Relaxed crystal structures

FeAlB (I41/amd), relaxed in r2SCAN:
{"group": "I4_1/amd", "origin": 1, "cell": {"a": 2.908, "c": 28.57}, "sites": [["Al", "8e", 0, 0, 0.219], ["Fe", "8e", 0, 0, 0.3333], ["B", "8e", 0, 0, 0.1411]]}

Fe4Al5 (I4/mmm), relaxed in r2SCAN:
{"group": "I4/mmm", "cell": {"a": 8.68, "c": 3.116}, "sites": [["Fe", "8h", 0.3237, 0.3237, 0], ["Al", "2a", 0, 0, 0], ["Al", "8i", 0.3173, 0, 0]]}

FeAl2 (Fddd), relaxed in r2SCAN:
{"group": "Fddd", "origin": 2, "cell": {"a": 4.845, "b": 8.512, "c": 16.496}, "sites": [["Fe", "16g", 0.125, 0.125, 0.4969], ["Al", "16g", 0.125, 0.125, 0.0332], ["Al", "16f", 0.125, 0.4648, 0.125]]}

FeAl2 (P4/mmm), relaxed in r2SCAN:
{"group": "P4/mmm", "cell": {"a": 4.22, "c": 2.602}, "sites": [["Fe", "1a", 0, 0, 0], ["Al", "2e", 0, 0.5, 0.5]]}

Fe2Al5 (P4/mmm), relaxed in r2SCAN:
{"group": "P4/mmm", "cell": {"a": 5.914, "c": 2.875}, "sites": [["Fe", "2f", 0, 0.5, 0], ["Al", "1a", 0, 0, 0], ["Al", "4k", 0.2705, 0.2705, 0.5]]}

Fe4Al5 (P4/m), relaxed in r2SCAN:
{"group": "P4/m", "cell": {"a": 6.686, "c": 2.696}, "sites": [["Fe", "4j", 0.1943, 0.4076, 0], ["Al", "1d", 0.5, 0.5, 0.5], ["Al", "4k", 0.2826, 0.1003, 0.5]]}

Fe5Al8 (P4/mmm), relaxed in r2SCAN:
{"group": "P4/mmm", "cell": {"a": 5.983, "c": 5.311}, "sites": [["Fe", "1a", 0, 0, 0], ["Fe", "2f", 0, 0.5, 0], ["Fe", "2e", 0, 0.5, 0.5], ["Al", "8r", 0.2521, 0.2521, 0.2525]]}

Fe4Al9 (P4/mmm), relaxed in r2SCAN:
{"group": "P4/mmm", "cell": {"a": 5.866, "c": 5.688}, "sites": [["Al", "1a", 0, 0, 0], ["Fe", "2f", 0, 0.5, 0], ["Fe", "2e", 0, 0.5, 0.5], ["Al", "8r", 0.259, 0.259, 0.2637]]}

Fe3Al2 (I41/amd), relaxed in r2SCAN:
{"group": "I4_1/amd", "origin": 1, "cell": {"a": 4.139, "c": 29.012}, "sites": [["Al", "4a", 0, 0, 0], ["Al", "4b", 0, 0, 0.5], ["Fe", "8e", 0, 0, 0.199], ["Fe", "8e", 0, 0, 0.301], ["Fe", "8e", 0, 0, 0.0971], ["Al", "8e", 0, 0, 0.4017]]}

Fe3Al2 (I41/amd), relaxed in revTPSS:
{"group": "I4_1/amd", "origin": 1, "cell": {"a": 3.999, "c": 29.396}, "sites": [["Al", "4a", 0, 0, 0], ["Al", "4b", 0, 0, 0.5], ["Fe", "8e", 0, 0, 0.1994], ["Fe", "8e", 0, 0, 0.3009], ["Fe", "8e", 0, 0, 0.0973], ["Al", "8e", 0, 0, 0.4026]]}

Fe3Al2 (I41/amd), relaxed in r2SCAN:
{"group": "I4_1/amd", "origin": 1, "cell": {"a": 4.128, "c": 29.152}, "sites": [["Al", "8e", 0, 0, 0.2483], ["Fe", "8e", 0, 0, 0.0512], ["Fe", "8e", 0, 0, 0.4489], ["Fe", "8e", 0, 0, 0.1525], ["Al", "8e", 0, 0, 0.3481]]}
